Relaxed structures: Fm-3m Na2Te(110) on Pnma CaTiO3(010)

3 cells of Na2Te(110) on 4 of CaTiO3(010), with [1-10] along [001]; the film is strained by +5.0% and +0.5% in the plane and −1.5% along its normal. The learned potential PET-MAD placed the film on the substrate, for up to three pairs of terminations. DFT then relaxed up to 6 Å on each side of the interface, with the rest of the substrate held and the rest of the film rigid, and the same atoms of each slab alone.

The interface (40 Ca, 48 Na, 120 O, 24 Te and 40 Ti atoms), relaxed in r2SCAN+rVV10:
272
Lattice="5.3625 0 0 0 21.7764 0 0 0 50.4" pbc="T T F"
O 3.027 2.587 6.654
O 5.021 5.307 6.654
O 3.027 8.031 6.654
O 5.021 10.751 6.654
O 3.027 13.475 6.654
O 5.021 16.195 6.654
O 3.027 18.919 6.654
O 5.021 21.639 6.654
Ca 2.774 0.259 6.864
Ca 5.277 2.984 6.864
Ca 2.774 5.703 6.864
Ca 5.277 8.428 6.864
Ca 2.774 11.148 6.864
Ca 5.277 13.872 6.864
Ca 2.774 16.592 6.864
Ca 5.277 19.316 6.864
O 1.096 1.595 8.271
O 1.587 4.319 8.27
O 1.096 7.04 8.271
O 1.587 9.763 8.27
O 1.096 12.484 8.271
O 1.587 15.207 8.27
O 1.096 17.928 8.271
O 1.587 20.651 8.27
Ti 0.003 0.055 8.506
Ti 2.682 2.776 8.505
Ti 0.003 5.499 8.506
Ti 2.682 8.22 8.505
Ti 0.003 10.943 8.506
Ti 2.682 13.664 8.505
Ti 0.003 16.387 8.506
Ti 2.682 19.108 8.505
O 3.775 1.091 8.819
O 4.27 3.814 8.818
O 3.775 6.536 8.819
O 4.27 9.259 8.818
O 3.775 11.98 8.819
O 4.27 14.703 8.818
O 3.775 17.424 8.819
O 4.27 20.147 8.818
O 0.396 0.098 10.465
Ca 5.337 2.506 10.491
O 2.286 2.821 10.466
Ca 2.708 5.226 10.491
O 0.396 5.543 10.465
Ca 5.337 7.95 10.491
O 2.286 8.265 10.466
Ca 2.708 10.67 10.491
O 0.396 10.987 10.465
Ca 5.337 13.394 10.491
O 2.286 13.709 10.466
Ca 2.708 16.115 10.491
O 0.396 16.431 10.465
Ca 5.337 18.838 10.491
O 2.286 19.154 10.466
Ca 2.708 21.559 10.491
O 3.803 1.143 12.048
O 4.24 3.865 12.048
O 3.803 6.587 12.048
O 4.24 9.309 12.048
O 3.803 12.031 12.048
O 4.24 14.753 12.048
O 3.803 17.475 12.048
O 4.24 20.197 12.048
Ti 0 0 12.352
Ti 2.681 2.722 12.352
Ti 0 5.444 12.352
Ti 2.681 8.166 12.352
Ti 0 10.888 12.352
Ti 2.681 13.61 12.352
Ti 0 16.332 12.352
Ti 2.681 19.054 12.352
O 1.122 1.579 12.657
O 1.559 4.302 12.657
O 1.122 7.024 12.657
O 1.559 9.746 12.657
O 1.122 12.468 12.657
O 1.559 15.19 12.657
O 1.122 17.912 12.657
O 1.559 20.634 12.657
Ca 2.637 0.225 14.257
O 3.089 2.623 14.257
Ca 0.044 2.947 14.257
O 4.954 5.345 14.257
Ca 2.637 5.669 14.257
O 3.089 8.067 14.257
Ca 0.044 8.391 14.257
O 4.954 10.789 14.257
Ca 2.637 11.113 14.257
O 3.089 13.511 14.257
Ca 0.044 13.835 14.257
O 4.954 16.233 14.257
Ca 2.637 16.557 14.257
O 3.089 18.955 14.257
Ca 0.044 19.279 14.257
O 4.954 21.677 14.257
O 1.122 1.579 15.858
O 1.559 4.302 15.858
O 1.122 7.024 15.858
O 1.559 9.746 15.858
O 1.122 12.468 15.858
O 1.559 15.19 15.858
O 1.122 17.912 15.858
O 1.559 20.634 15.858
Ti 0 0 16.163
Ti 2.681 2.722 16.163
Ti 0 5.444 16.163
Ti 2.681 8.166 16.163
Ti 0 10.888 16.163
Ti 2.681 13.61 16.163
Ti 0 16.332 16.163
Ti 2.681 19.054 16.163
O 3.803 1.143 16.466
O 4.24 3.865 16.466
O 3.803 6.587 16.466
O 4.24 9.309 16.466
O 3.803 12.031 16.466
O 4.24 14.753 16.466
O 3.803 17.475 16.466
O 4.24 20.197 16.466
O 0.408 0.099 18.067
Ca 5.319 2.497 18.067
O 2.273 2.821 18.067
Ca 2.725 5.219 18.067
O 0.408 5.543 18.067
Ca 5.319 7.941 18.067
O 2.273 8.265 18.067
Ca 2.725 10.663 18.067
O 0.408 10.987 18.067
Ca 5.319 13.386 18.067
O 2.273 13.709 18.067
Ca 2.725 16.108 18.067
O 0.408 16.431 18.067
Ca 5.319 18.83 18.067
O 2.273 19.154 18.067
Ca 2.725 21.552 18.067
O 4.215 3.893 19.585
O 3.815 12.062 19.583
O 3.839 17.508 19.624
O 4.247 20.23 19.619
O 3.824 1.179 19.704
O 3.783 6.6 19.678
O 4.208 9.339 19.656
O 4.251 14.775 19.698
Ti 2.676 2.686 19.928
Ti 5.347 5.396 19.932
Ti 5.341 10.84 19.92
Ti 2.662 13.542 19.946
Ti 2.706 19.004 19.918
Ti 2.64 8.123 20.008
Ti 0.033 16.283 19.979
Ti 0.037 21.707 19.986
O 1.161 1.583 20.273
O 1.522 4.304 20.282
O 1.077 7.022 20.29
O 1.503 9.757 20.279
O 1.118 12.47 20.271
O 1.58 15.196 20.261
O 1.188 17.925 20.289
O 1.594 20.634 20.274
O 3.124 13.392 21.845
Ca 2.693 0.163 21.922
O 3.143 2.791 21.875
Ca 0.093 2.869 21.915
O 4.851 5.226 21.869
Ca 2.551 5.67 21.948
O 3.025 8.114 21.871
O 4.841 10.863 21.867
Ca 0.035 13.813 21.914
O 4.985 16.338 21.871
Ca 2.679 16.529 21.913
O 3.233 18.965 21.873
O 4.998 21.633 21.869
Ca 5.346 8.358 21.969
Ca 2.525 11.038 21.978
Ca 0.174 19.218 21.999
O 1.494 15.038 23.196
O 1.317 1.444 23.275
O 1.099 6.842 23.351
O 1.349 9.62 23.422
O 1.57 20.468 23.416
O 1.167 12.339 23.497
O 1.367 17.759 23.492
Ti 2.715 2.801 23.645
O 1.393 4.15 23.603
Ti 5.216 5.531 23.634
Ti 5.223 11.011 23.642
Ti 2.709 13.734 23.625
Ti 2.845 19.151 23.642
Ti 0.037 0.114 23.758
Ti 2.626 8.3 23.832
Ti 0.055 16.423 23.755
O 4.167 14.782 23.936
O 4.006 1.259 23.983
O 3.767 6.605 23.965
O 4.06 9.382 24.095
O 4.242 20.28 24.139
O 3.855 12.094 24.2
O 4.036 17.544 24.177
O 4.046 3.933 24.334
Na 2.877 5.405 25.726
Na 4.492 13.359 26.036
Na 4.515 2.526 26.104
Te 1.344 0.572 26.426
Te 1.268 15.4 26.372
Na 3.851 16.933 26.41
Na 4.003 20.793 26.418
Te 1.55 7.991 26.48
Na 4.209 9.374 26.479
Te 4.013 4.301 28.689
Te 4.163 11.644 28.726
Na 1.385 2.536 28.811
Na 1.306 6.088 28.829
Na 1.466 13.434 28.758
Te 3.975 18.856 28.83
Na 1.488 9.917 28.858
Na 1.282 17.134 28.886
Na 1.304 20.579 28.898
Te 1.37 0.711 31.323
Na 4.052 2.495 31.323
Na 4.052 6.186 31.323
Te 1.37 7.97 31.323
Na 4.052 9.753 31.323
Na 4.052 13.445 31.323
Te 1.37 15.229 31.323
Na 4.052 17.012 31.323
Na 4.052 20.703 31.323
Na 1.371 2.556 33.839
Te 4.052 4.34 33.839
Na 1.371 6.124 33.839
Na 1.371 9.815 33.839
Te 4.052 11.599 33.839
Na 1.371 13.383 33.839
Na 1.371 17.074 33.839
Te 4.052 18.858 33.839
Na 1.371 20.642 33.839
Te 1.37 0.711 36.354
Na 4.052 2.495 36.354
Na 4.052 6.186 36.354
Te 1.37 7.97 36.354
Na 4.052 9.753 36.354
Na 4.052 13.445 36.354
Te 1.37 15.229 36.354
Na 4.052 17.012 36.354
Na 4.052 20.703 36.354
Na 1.371 2.556 38.87
Te 4.052 4.34 38.87
Na 1.371 6.124 38.87
Na 1.371 9.815 38.87
Te 4.052 11.599 38.87
Na 1.371 13.383 38.87
Na 1.371 17.074 38.87
Te 4.052 18.858 38.87
Na 1.371 20.642 38.87
Te 1.369 0.715 41.427
Na 4.051 2.501 41.364
Na 4.052 6.181 41.364
Te 1.369 7.973 41.427
Na 4.051 9.76 41.364
Na 4.052 13.44 41.364
Te 1.369 15.232 41.427
Na 4.051 17.018 41.364
Na 4.052 20.698 41.364
Na 1.376 2.751 43.739
Na 1.376 5.933 43.738
Na 1.376 10.01 43.739
Na 1.376 13.191 43.738
Na 1.376 17.269 43.739
Na 1.376 20.45 43.738
Te 4.059 4.343 43.817
Te 4.059 11.602 43.817
Te 4.059 18.861 43.817

The strained slab of Fm-3m Na2Te(110) alone (48 Na and 24 Te atoms), relaxed in r2SCAN+rVV10:
72
Lattice="5.3625 0 0 0 21.7764 0 0 0 30.72" pbc="T T F"
Te 1.358 0.718 6.64
Te 1.355 7.977 6.641
Te 1.358 15.233 6.642
Na 4.037 2.307 6.721
Na 4.035 6.384 6.721
Na 4.035 9.565 6.722
Na 4.038 13.641 6.72
Na 4.037 16.82 6.725
Na 4.038 20.902 6.717
Te 4.03 4.346 9.034
Te 4.029 11.605 9.035
Te 4.029 18.866 9.033
Na 1.351 2.558 9.09
Na 1.352 6.128 9.09
Na 1.347 9.819 9.091
Na 1.353 13.385 9.092
Na 1.35 17.08 9.089
Na 1.349 20.649 9.089
Te 1.349 0.714 11.586
Na 4.03 2.497 11.586
Na 4.031 6.189 11.586
Te 1.349 7.973 11.586
Na 4.03 9.756 11.586
Na 4.031 13.447 11.586
Te 1.349 15.231 11.586
Na 4.03 17.015 11.586
Na 4.031 20.706 11.586
Na 1.349 2.559 14.102
Te 4.03 4.343 14.102
Na 1.349 6.127 14.102
Na 1.349 9.818 14.102
Te 4.03 11.602 14.102
Na 1.349 13.386 14.102
Na 1.349 17.077 14.102
Te 4.03 18.861 14.102
Na 1.349 20.644 14.102
Te 1.349 0.714 16.618
Na 4.03 2.497 16.617
Na 4.031 6.189 16.618
Te 1.349 7.973 16.618
Na 4.03 9.756 16.617
Na 4.031 13.447 16.618
Te 1.349 15.231 16.618
Na 4.03 17.015 16.617
Na 4.031 20.706 16.618
Na 1.349 2.559 19.133
Te 4.03 4.343 19.133
Na 1.349 6.127 19.133
Na 1.349 9.818 19.133
Te 4.03 11.602 19.133
Na 1.349 13.386 19.133
Na 1.349 17.077 19.133
Te 4.03 18.861 19.133
Na 1.349 20.644 19.133
Na 4.03 2.504 21.628
Na 4.031 6.184 21.628
Na 4.03 9.762 21.628
Na 4.031 13.442 21.628
Na 4.03 17.021 21.628
Na 4.031 20.701 21.628
Te 1.348 0.717 21.69
Te 1.348 7.976 21.69
Te 1.348 15.235 21.69
Na 1.355 2.754 24.002
Na 1.355 5.935 24.002
Na 1.355 10.013 24.002
Na 1.355 13.194 24.002
Na 1.355 17.271 24.002
Na 1.355 20.453 24.002
Te 4.037 4.346 24.081
Te 4.037 11.605 24.081
Te 4.037 18.864 24.081

The interface (40 Ca, 48 Na, 120 O, 24 Te and 40 Ti atoms), relaxed in r2SCAN+rVV10:
272
Lattice="5.3625 0 0 0 21.7764 0 0 0 50.4" pbc="T T F"
O 3.849 1.16 6.569
O 4.197 3.883 6.565
O 3.849 6.605 6.569
O 4.197 9.327 6.565
O 3.849 12.049 6.569
O 4.197 14.771 6.565
O 3.849 17.493 6.569
O 4.197 20.215 6.565
Ti 5.262 0.09 6.924
Ti 2.783 2.813 6.924
Ti 5.262 5.534 6.924
Ti 2.783 8.257 6.924
Ti 5.262 10.978 6.924
Ti 2.783 13.701 6.924
Ti 5.262 16.422 6.924
Ti 2.783 19.145 6.924
O 1.206 1.425 7.09
O 1.479 4.148 7.092
O 1.206 6.869 7.09
O 1.479 9.592 7.092
O 1.206 12.313 7.09
O 1.479 15.036 7.092
O 1.206 17.757 7.09
O 1.479 20.48 7.092
Ca 2.592 0.178 8.593
Ca 0.092 2.899 8.594
Ca 2.592 5.622 8.593
Ca 0.092 8.343 8.594
Ca 2.592 11.066 8.593
Ca 0.092 13.787 8.594
Ca 2.592 16.51 8.593
Ca 0.092 19.232 8.594
O 3.115 2.633 8.73
O 4.931 5.353 8.729
O 3.115 8.077 8.73
O 4.931 10.797 8.729
O 3.115 13.521 8.73
O 4.931 16.241 8.729
O 3.115 18.965 8.73
O 4.931 21.686 8.729
O 1.131 1.59 10.306
O 1.552 4.312 10.307
O 1.131 7.034 10.306
O 1.552 9.756 10.307
O 1.131 12.478 10.306
O 1.552 15.2 10.307
O 1.131 17.922 10.306
O 1.552 20.644 10.307
Ti 2.668 2.653 10.645
Ti 0.013 5.375 10.646
Ti 2.668 8.098 10.645
Ti 0.013 10.819 10.646
Ti 2.668 13.542 10.645
Ti 0.013 16.263 10.646
Ti 2.668 18.986 10.645
Ti 0.013 21.707 10.646
O 3.813 1.172 10.949
O 4.233 3.894 10.949
O 3.813 6.616 10.949
O 4.233 9.338 10.949
O 3.813 12.06 10.949
O 4.233 14.782 10.949
O 3.813 17.504 10.949
O 4.233 20.226 10.949
O 0.408 0.099 12.516
Ca 5.319 2.497 12.516
O 2.273 2.821 12.516
Ca 2.725 5.219 12.516
O 0.408 5.543 12.516
Ca 5.319 7.941 12.516
O 2.273 8.265 12.516
Ca 2.725 10.663 12.516
O 0.408 10.987 12.516
Ca 5.319 13.386 12.516
O 2.273 13.709 12.516
Ca 2.725 16.108 12.516
O 0.408 16.431 12.516
Ca 5.319 18.83 12.516
O 2.273 19.154 12.516
Ca 2.725 21.552 12.516
O 3.803 1.143 14.116
O 4.24 3.865 14.116
O 3.803 6.587 14.116
O 4.24 9.309 14.116
O 3.803 12.031 14.116
O 4.24 14.753 14.116
O 3.803 17.475 14.116
O 4.24 20.197 14.116
Ti 0 0 14.421
Ti 2.681 2.722 14.421
Ti 0 5.444 14.421
Ti 2.681 8.166 14.421
Ti 0 10.888 14.421
Ti 2.681 13.61 14.421
Ti 0 16.332 14.421
Ti 2.681 19.054 14.421
O 1.122 1.579 14.725
O 1.559 4.302 14.725
O 1.122 7.024 14.725
O 1.559 9.746 14.725
O 1.122 12.468 14.725
O 1.559 15.19 14.725
O 1.122 17.912 14.725
O 1.559 20.634 14.725
Ca 2.637 0.225 16.325
O 3.089 2.623 16.325
Ca 0.044 2.947 16.325
O 4.954 5.345 16.325
Ca 2.637 5.669 16.325
O 3.089 8.067 16.325
Ca 0.044 8.391 16.325
O 4.954 10.789 16.325
Ca 2.637 11.113 16.325
O 3.089 13.511 16.325
Ca 0.044 13.835 16.325
O 4.954 16.233 16.325
Ca 2.637 16.557 16.325
O 3.089 18.955 16.325
Ca 0.044 19.279 16.325
O 4.954 21.677 16.325
O 1.122 1.579 17.927
O 1.559 4.302 17.927
O 1.122 7.024 17.927
O 1.559 9.746 17.927
O 1.122 12.468 17.927
O 1.559 15.19 17.927
O 1.122 17.912 17.927
O 1.559 20.634 17.927
Ti 0 0 18.23
Ti 2.681 2.722 18.23
Ti 0 5.444 18.23
Ti 2.681 8.166 18.23
Ti 0 10.888 18.23
Ti 2.681 13.61 18.23
Ti 0 16.332 18.23
Ti 2.681 19.054 18.23
O 3.803 1.143 18.535
O 4.24 3.865 18.535
O 3.803 6.587 18.535
O 4.24 9.309 18.535
O 3.803 12.031 18.535
O 4.24 14.753 18.535
O 3.803 17.475 18.535
O 4.24 20.197 18.535
O 0.393 0.1 20.099
Ca 5.331 2.498 20.085
O 2.269 2.859 20.14
Ca 2.708 5.235 20.098
Ca 5.356 7.934 20.075
O 2.291 8.237 20.111
Ca 2.72 10.661 20.066
O 0.428 11.017 20.11
Ca 5.352 13.401 20.086
O 2.303 13.72 20.14
Ca 2.701 16.098 20.098
O 0.392 16.425 20.138
Ca 5.326 18.819 20.071
O 2.26 19.142 20.124
Ca 2.688 21.55 20.064
O 0.391 5.533 20.152
O 3.746 1.121 21.681
O 4.289 9.287 21.671
O 3.798 11.966 21.698
O 3.761 17.442 21.746
O 4.233 20.128 21.677
O 4.274 3.808 21.753
O 3.789 6.547 21.773
O 4.292 14.714 21.77
Ti 2.762 8.242 22.049
Ti 5.285 0.06 22.05
Ti 2.702 2.783 22.089
Ti 5.34 5.485 22.11
Ti 0.019 10.96 22.055
Ti 2.745 13.641 22.116
Ti 5.309 16.396 22.092
Ti 2.675 19.121 22.051
O 1.092 1.575 22.329
O 1.583 9.74 22.252
O 1.145 12.469 22.347
O 1.111 17.904 22.332
O 1.527 20.615 22.299
O 1.572 4.304 22.408
O 1.14 6.998 22.363
O 1.585 15.173 22.397
Ca 2.616 0.269 23.689
Ca 5.342 2.958 23.73
Ca 0.067 8.461 23.708
Ca 2.777 11.056 23.653
Ca 5.316 19.336 23.674
Ca 2.651 5.834 23.766
Ca 0.069 13.939 23.75
Ca 2.631 16.649 23.756
O 4.81 21.582 23.796
O 3.175 8.207 23.88
O 5.021 10.735 23.918
O 3.222 13.33 23.921
O 4.891 16.309 23.948
O 3.107 2.551 23.967
O 4.888 5.259 23.978
O 3.048 18.978 23.988
Na 3.369 20.003 26.183
Na 3.545 1.926 26.341
Na 4.515 5.493 26.281
Na 3.831 13.018 26.297
Na 4.415 16.459 26.33
Na 3.884 8.973 26.41
Te 1.032 0.228 26.511
Te 1.493 14.841 26.541
Te 1.321 7.421 26.55
Te 3.947 3.823 28.823
Te 3.938 11.099 28.772
Te 3.953 18.374 28.805
Na 1.208 2.052 28.932
Na 1.251 9.347 28.916
Na 1.262 12.903 28.89
Na 1.189 20.17 28.917
Na 1.333 5.59 28.966
Na 1.333 16.646 28.97
Te 1.263 0.214 31.414
Na 3.944 1.998 31.414
Na 3.944 5.689 31.414
Te 1.263 7.473 31.414
Na 3.944 9.257 31.414
Na 3.944 12.948 31.414
Te 1.263 14.732 31.414
Na 3.944 16.516 31.414
Na 3.944 20.207 31.414
Na 1.263 2.06 33.93
Te 3.944 3.844 33.929
Na 1.263 5.627 33.929
Na 1.263 9.319 33.93
Te 3.944 11.103 33.929
Na 1.263 12.886 33.929
Na 1.263 16.577 33.93
Te 3.944 18.361 33.929
Na 1.263 20.145 33.929
Te 1.263 0.214 36.445
Na 3.944 1.998 36.445
Na 3.944 5.689 36.445
Te 1.263 7.473 36.445
Na 3.944 9.257 36.445
Na 3.944 12.948 36.445
Te 1.263 14.732 36.445
Na 3.944 16.516 36.445
Na 3.944 20.207 36.445
Na 1.263 2.06 38.961
Te 3.944 3.844 38.961
Na 1.263 5.627 38.961
Na 1.263 9.319 38.961
Te 3.944 11.103 38.961
Na 1.263 12.886 38.961
Na 1.263 16.577 38.961
Te 3.944 18.361 38.961
Na 1.263 20.145 38.961
Te 1.262 0.218 41.518
Na 3.944 2.004 41.455
Na 3.944 5.684 41.455
Te 1.262 7.477 41.518
Na 3.944 9.263 41.455
Na 3.944 12.943 41.455
Te 1.262 14.736 41.518
Na 3.944 16.522 41.455
Na 3.944 20.202 41.455
Na 1.269 2.254 43.83
Na 1.269 5.436 43.829
Na 1.269 9.513 43.83
Na 1.269 12.695 43.829
Na 1.269 16.772 43.83
Na 1.269 19.954 43.829
Te 3.951 3.847 43.908
Te 3.951 11.106 43.908
Te 3.951 18.364 43.908
